Relaxed structures from a DFT study of the aqueous cleavage of the Si-N bond of Si(NH2)2(OH)-NHSiH3 (a cluster model of silicon nitride) by two HF; 3 further explicit waters, its parts already together

They can include metastable forms and fragments. Learned potentials proposed many of the starting structures.

The reactants' complex (2 F, 17 H, 3 N, 4 O and 2 Si atoms, singlet), relaxed in B3LYP-D4 in a continuum of water:
28
pbc="F F F"
N -0.796 -1.075 0.253
Si -0.207 -0.265 -1.284
N 0.378 1.205 -0.707
O 0.867 -1.294 -1.937
N -1.507 -0.113 -2.366
Si -2.534 1.27 -2.609
F -2.258 0.727 1.779
F -0.511 2.188 1.994
O 2.972 -1.826 -0.38
O 1.503 -1.452 1.891
O 1.654 1.013 2.97
H -1.453 -0.472 0.797
H -1.287 -1.956 0.06
H 0.151 1.589 0.213
H 0.807 1.895 -1.32
H 1.683 -1.526 -1.408
H -1.715 -0.919 -2.959
H -1.824 2.39 -3.279
H -3.664 0.839 -3.466
H -3.053 1.778 -1.315
H -0.003 -1.301 0.899
H 3.286 -2.742 -0.433
H 2.537 -1.749 0.506
H -1.432 1.447 1.901
H 1.518 -2.099 2.611
H 1.607 -0.559 2.321
H 2.417 1.518 2.652
H 0.862 1.489 2.615

The products' complex (2 F, 17 H, 3 N, 4 O and 2 Si atoms, singlet), relaxed in B3LYP-D4 in a continuum of water:
28
pbc="F F F"
N -0.71 2.817 1.083
Si 0.118 1.35 0.01
N -0.385 0.197 1.525
O 1.612 1.639 0.849
N -1.001 -1.583 -2.502
Si -2.31 -2.048 -1.453
F 0.451 2.525 -1.176
F -1.464 1.124 -0.596
O 2.938 -0.404 2.125
O 0.73 0.018 -0.893
O 1.983 -2.122 0.099
H -0.182 3.032 1.933
H -1.679 2.634 1.36
H -0.309 -2.303 -2.718
H -1.399 0.081 1.605
H 2.259 2.096 0.294
H -1.27 -1.126 -3.375
H -2.911 -3.368 -1.796
H -3.364 -1.014 -1.552
H -1.808 -2.142 -0.06
H -0.727 3.676 0.525
H 2.492 0.376 1.714
H 0.003 -0.742 1.4
H -0.045 0.532 2.431
H 0.073 -0.416 -1.488
H 2.656 -2.384 -0.546
H 1.541 -1.319 -0.298
H 2.709 -1.125 1.5

An intermediate (2 F, 17 H, 3 N, 4 O and 2 Si atoms, singlet), relaxed in B3LYP-D4 in a continuum of water:
28
pbc="F F F"
N 1.865 -0.868 1.89
Si 0.491 -0.659 0.506
N -1.054 -0.663 -0.704
O 0.307 1.033 0.881
N 1.678 -0.291 -0.77
Si 2.511 -1.395 -1.774
F 0.646 -2.338 0.183
F -0.666 -1.062 1.749
O -0.553 2.756 -0.987
O -3.077 1.909 -0.31
O -3.027 0.401 2.062
H 1.474 -0.991 2.829
H 2.475 -0.048 1.922
H -1.58 -1.54 -0.643
H -3.565 1.626 -1.098
H -0.156 2.12 -0.33
H 1.916 0.69 -0.893
H 3.371 -2.365 -1.037
H 3.406 -0.62 -2.679
H 1.617 -2.217 -2.64
H 2.464 -1.678 1.709
H -2.224 -0.15 1.995
H -1.718 0.096 -0.515
H -0.757 -0.56 -1.677
H -2.218 2.27 -0.644
H -0.307 1.206 1.609
H -3.045 0.909 1.222
H -0.271 2.428 -1.854

An intermediate (2 F, 17 H, 3 N, 4 O and 2 Si atoms, singlet), relaxed in B3LYP-D4 in a continuum of water:
28
pbc="F F F"
N -1.814 0.327 0.66
Si -0.339 1.152 -0.449
N -1.344 2.521 -0.674
O -0.403 -0.155 -1.5
N 0.736 0.972 0.944
Si 2.273 1.784 1.056
F 0.934 1.838 -1.363
F -0.847 -2.675 1.288
O 1.755 -1.786 -1.714
O -1.977 -2.379 -1.176
O 1.318 -1.781 0.944
H -2.057 0.902 1.473
H -1.568 -0.603 1.021
H -1.039 3.32 -1.22
H -2.29 2.626 -0.323
H -1.057 -0.88 -1.366
H 0.277 0.893 1.853
H 3.269 1.185 0.136
H 2.755 1.589 2.45
H 2.214 3.247 0.803
H -2.68 0.205 0.125
H 2.563 -1.306 -1.951
H -2.935 -2.256 -1.093
H 1.026 -1.115 -1.762
H -1.67 -2.613 -0.273
H 0.153 -2.293 1.131
H 1.167 -0.793 0.987
H 1.579 -1.925 -0.007

An intermediate (2 F, 17 H, 3 N, 4 O and 2 Si atoms, singlet), relaxed in B3LYP-D4 in a continuum of water:
28
pbc="F F F"
N -1.548 0.203 0.117
Si -0.048 -0.86 -0.17
N -0.141 -1.35 1.724
O 1.391 -0.142 0.191
N -0.31 -2.486 -0.654
Si -0.476 -3.071 -2.279
F -0.058 -0.322 -1.792
F -0.774 2.506 1.121
O 0.746 3.605 -0.644
O 2.504 1.703 -1.458
O 0.078 1.167 3.177
H -2.046 0.382 -0.761
H -2.234 -0.188 0.771
H -0.986 -1.865 1.992
H 1.885 2.438 -1.204
H 1.792 0.445 -0.498
H -0.373 -3.205 0.064
H -0.689 -4.538 -2.181
H 0.732 -2.833 -3.109
H -1.639 -2.479 -2.987
H -1.266 1.158 0.507
H 0.166 3.204 0.069
H 0.654 -1.947 1.977
H -0.08 -0.51 2.334
H 2.357 1.565 -2.406
H -0.553 1.299 3.9
H -0.25 1.745 2.434
H 1.166 4.375 -0.234

An intermediate (2 F, 17 H, 3 N, 4 O and 2 Si atoms, singlet), relaxed in B3LYP-D4 in a continuum of water:
28
pbc="F F F"
N -1.373 0.566 0.167
Si 0.365 1.1 0.878
N 0.722 -0.719 1.35
O 1.913 1.521 1.481
N 1.131 0.708 -0.896
Si 1.13 2.035 -2.115
F -0.456 1.339 2.341
F 0.011 2.676 0.344
O -0.782 -2.688 0.143
O -0.388 -1.409 -2.033
O -2.611 -1.663 1.652
H -1.976 1.392 0.116
H -1.373 0.148 -0.77
H 1.712 -0.943 1.214
H 0.676 -0.127 -1.337
H 2.057 2.475 1.543
H 2.104 0.422 -0.733
H 1.772 1.483 -3.331
H 1.922 3.167 -1.603
H -0.271 2.388 -2.409
H -1.857 -0.115 0.78
H -0.45 -3.588 0.26
H 0.547 -0.843 2.352
H 0.169 -1.485 0.861
H 0.042 -1.945 -2.714
H -0.524 -2.023 -1.218
H -2.299 -1.699 2.567
H -1.912 -2.17 1.11

An intermediate (2 F, 17 H, 3 N, 4 O and 2 Si atoms, singlet), relaxed in B3LYP-D4 in a continuum of water:
28
pbc="F F F"
N -1.37 0.455 -0.524
Si 0.579 0.782 -0.246
N 0.146 2.663 0.085
O 0.471 0.333 1.328
N 0.995 -1.04 -0.882
Si 1.404 -1.285 -2.615
F 2.244 1.153 -0.258
F 0.543 1.221 -1.929
O -1.428 -2.563 -0.115
O -0.698 1.948 2.94
O -0.464 -1.827 2.26
H -1.738 0.842 -1.397
H -1.912 0.859 0.244
H 0.999 3.229 0.045
H 1.771 -1.35 -0.285
H -0.502 3.073 -0.594
H 0.214 -1.676 -0.63
H 2.52 -0.402 -2.998
H 1.831 -2.699 -2.754
H 0.186 -1.067 -3.418
H -1.598 -0.547 -0.524
H -1.35 -3.513 -0.28
H -0.254 2.795 1.024
H -1.143 -2.421 0.831
H -0.204 1.28 2.333
H -0.034 2.258 3.573
H -1.129 -1.564 2.913
H -0.084 -0.936 1.872

An intermediate (2 F, 17 H, 3 N, 4 O and 2 Si atoms, singlet), relaxed in B3LYP-D4 in a continuum of water:
28
pbc="F F F"
N -1.999 -0.724 0.03
Si -0.759 0.437 1.06
N 0.284 -0.997 1.43
O 0.262 1.575 1.901
N 0.288 0.702 -0.62
Si -0.116 2.121 -1.642
F -1.81 0.161 2.372
F -1.767 1.726 0.509
O 0.263 -3.168 -0.181
O 2.802 1.624 1.002
O -0.151 -1.64 -2.367
H -1.697 -0.976 -0.916
H -2.148 -1.607 0.525
H 1.278 -0.757 1.449
H 0.25 -0.146 -1.217
H -0.097 2.473 1.908
H 1.274 0.776 -0.332
H 0.886 2.154 -2.736
H -0.001 3.355 -0.844
H -1.458 1.926 -2.221
H -2.916 -0.278 -0.062
H 1.126 -3.595 -0.074
H 0.078 -1.359 2.363
H 0.28 -2.359 0.445
H 3.306 0.95 1.482
H 1.912 1.638 1.442
H 0.085 -2.304 -1.667
H 0.541 -1.711 -3.041
